Relaxed point defects in AgInCd4Se4Te2 (C2)

Each is one defect in a periodic cell, named by the atoms that it adds and removes. Nearby atoms may have rearranged, and its site needn't be the most stable one. Unless it was free, the lattice is the bulk crystal's, which may come from another functional.

One Cd vacancy (Ag6Cd23In6Se24Te12), relaxed in r2SCAN+rVV10:
71
Lattice="-4.1693 9.292 -8.3701 -4.1693 -9.292 -8.3701 -22.2708 0 -16.7885" pbc="T T T"
Te -25.795 -1.621 -27.196
Te -25.793 4.61 -27.185
Cd -23.574 0.092 -26.575
Se -24.305 1.507 -24.453
Se -24.317 -4.674 -24.427
Cd -22.301 -3.087 -23.848
Cd -22.328 3.124 -23.849
Te -20.102 1.497 -23.137
Cd -24.931 -6.151 -22.354
Cd -24.946 0.065 -22.369
Cd -24.954 6.271 -22.371
Se -22.908 -7.756 -21.666
Se -22.917 -1.553 -21.675
Se -22.914 4.663 -21.689
In -20.834 6.197 -21.075
In -20.861 -0.052 -20.966
In -20.802 -6.319 -20.918
Se -18.805 -1.553 -20.265
Se -18.813 4.672 -20.262
Cd -16.909 -6.222 -19.583
Cd -16.781 0.072 -19.554
Te -14.645 -1.587 -18.753
Te -21.625 1.498 -18.795
Te -14.709 4.576 -18.764
Cd -19.401 -3.08 -18.083
Cd -19.403 3.14 -18.107
Cd -12.455 0.128 -17.983
Se -17.39 -4.664 -17.498
Se -10.483 -1.568 -17.454
Se -17.424 1.528 -17.481
Se -17.469 7.702 -17.528
Ag -15.176 2.688 -16.767
Ag -15.333 8.999 -16.818
Ag -15.389 -3.233 -16.606
Se -20.086 -1.553 -16.052
Se -13.204 -4.625 -16.038
Se -13.197 7.701 -16.041
Se -13.227 1.336 -15.834
Cd -11.3 3.018 -15.458
Cd -18 -0.057 -15.422
Cd -11.261 -2.968 -15.332
Te -15.946 4.539 -14.765
Te -8.988 1.504 -14.702
Te -15.661 -1.374 -14.61
Cd -13.815 -6.095 -13.967
Cd -13.825 6.218 -13.974
Se -11.794 -7.736 -13.278
Se -11.955 -1.382 -13.329
Se -11.808 4.605 -13.263
In -9.732 -6.239 -12.572
In -9.816 -0.13 -12.596
In -9.77 6.106 -12.547
Se -14.626 1.428 -12.047
Se -7.673 -7.735 -11.866
Se -7.696 -1.559 -11.861
Se -7.677 4.646 -11.862
Cd -12.593 -2.942 -11.307
Cd -5.641 -6.104 -11.181
Cd -5.66 0.059 -11.174
Cd -5.667 6.282 -11.155
Te -10.493 1.513 -10.44
Cd -8.299 -3.097 -9.708
Cd -8.3 3.138 -9.679
Se -6.327 -4.711 -9.074
Se -6.305 1.524 -9.098
Ag -4.192 -3.389 -8.382
Ag -4.167 2.831 -8.362
Ag -4.166 8.994 -8.336
Cd -7.043 0.016 -7.074
Te -4.847 4.633 -6.366
Te -4.824 -1.608 -6.34
